Relaxed surfaces of Ta7Ba8O24 (P-3m1)

Miller indices refer to the conventional cell with roughly a = 5.8 Å, c = 19.0 Å. A slab's termination, or an adsorbate's site, needn't be the most stable one. Unless it was free, the lattice is the bulk crystal's, which may come from another functional.

A (0001) slab with C added as an adsorbate (8 Ba, 1 C, 24 O and 7 Ta atoms), relaxed in RPBE with the first 30 atoms held:
40
Lattice="5.8836 0 0 -2.9418 5.0954 0 0 0 33.4544" pbc="T T F"
Ba 0 3.397 6.935
O 1.42 0.82 7.219
O 4.464 0.82 7.219
O 2.942 3.456 7.219
Ta 0 0 8.095
Ba 2.942 1.698 9.234
O 0 1.737 9.594
O -1.437 4.227 9.594
O 1.437 4.227 9.594
Ta 0 3.397 10.681
Ba 0 0 11.818
O -1.459 2.554 11.938
O 1.459 2.554 11.938
O 0 5.082 11.938
Ta 2.942 1.698 13.109
O 1.478 0.853 14.288
O 4.406 0.853 14.288
Ba 0 3.397 14.269
O 2.942 3.389 14.288
Ta 0 0 15.477
O 0 1.706 16.666
Ba 2.942 1.698 16.686
O -1.464 4.242 16.666
O 1.464 4.242 16.666
Ta 0 3.397 17.845
O 2.942 0.014 19.016
O 1.483 2.541 19.016
O 4.401 2.541 19.016
Ba 0 0 19.136
Ta 2.942 1.698 20.273
O 1.503 0.868 21.279
O 4.413 0.903 21.384
O 2.989 3.37 21.384
Ba -0.057 3.364 21.643
Ta 2.802 5.015 22.774
O 1.377 4.192 23.559
O 0.337 1.593 23.825
O -1.393 4.591 23.825
Ba 2.968 1.713 24.356
C 0.615 0.355 24.699

A (0001) slab with C added as an adsorbate (8 Ba, 1 C, 24 O and 7 Ta atoms), relaxed in RPBE with the first 30 atoms held:
40
Lattice="5.8836 0 0 -2.9418 5.0954 0 0 0 33.4544" pbc="T T F"
Ba 0 3.397 6.935
O 1.42 0.82 7.219
O 4.464 0.82 7.219
O 2.942 3.456 7.219
Ta 0 0 8.095
Ba 2.942 1.698 9.234
O 0 1.737 9.594
O -1.437 4.227 9.594
O 1.437 4.227 9.594
Ta 0 3.397 10.681
Ba 0 0 11.818
O -1.459 2.554 11.938
O 1.459 2.554 11.938
O 0 5.082 11.938
Ta 2.942 1.698 13.109
O 1.478 0.853 14.288
O 4.406 0.853 14.288
Ba 0 3.397 14.269
O 2.942 3.389 14.288
Ta 0 0 15.477
O 0 1.706 16.666
Ba 2.942 1.698 16.686
O -1.464 4.242 16.666
O 1.464 4.242 16.666
Ta 0 3.397 17.845
O 2.942 0.014 19.016
O 1.483 2.541 19.016
O 4.401 2.541 19.016
Ba 0 0 19.136
Ta 2.942 1.698 20.273
O 4.422 0.829 21.413
Ba 0.013 3.405 21.379
O 2.929 3.415 21.413
O 1.506 0.869 21.515
Ta 2.828 5.03 22.653
O -0.211 1.968 23.663
O -1.343 3.929 23.663
O 1.673 4.363 23.916
Ba 2.499 1.443 24.228
C -1.076 2.776 24.333

A (0001) slab (8 Ba, 24 O and 7 Ta atoms), relaxed in RPBE with the first 30 atoms held:
39
Lattice="5.8836 0 0 -2.9418 5.0954 0 0 0 33.4544" pbc="T T F"
Ba 0 3.397 6.935
O 1.42 0.82 7.219
O 4.464 0.82 7.219
O 2.942 3.456 7.219
Ta 0 0 8.095
Ba 2.942 1.698 9.234
O 0 1.737 9.594
O -1.437 4.227 9.594
O 1.437 4.227 9.594
Ta 0 3.397 10.681
Ba 0 0 11.818
O -1.459 2.554 11.938
O 1.459 2.554 11.938
O 0 5.082 11.938
Ta 2.942 1.698 13.109
O 1.478 0.853 14.288
O 4.406 0.853 14.288
Ba 0 3.397 14.269
O 2.942 3.389 14.288
Ta 0 0 15.477
O 0 1.706 16.666
Ba 2.942 1.698 16.686
O -1.464 4.242 16.666
O 1.464 4.242 16.666
Ta 0 3.397 17.845
O 2.942 0.014 19.016
O 1.483 2.541 19.016
O 4.401 2.541 19.016
Ba 0 0 19.136
Ta 2.942 1.698 20.273
O 1.506 0.87 21.363
O 4.38 0.869 21.36
O 2.943 3.358 21.36
Ba -0.002 3.396 21.715
Ta 2.94 5.094 22.859
O 0 1.64 23.732
O -1.521 4.276 23.732
O 1.522 4.276 23.739
Ba 2.936 1.695 24.013
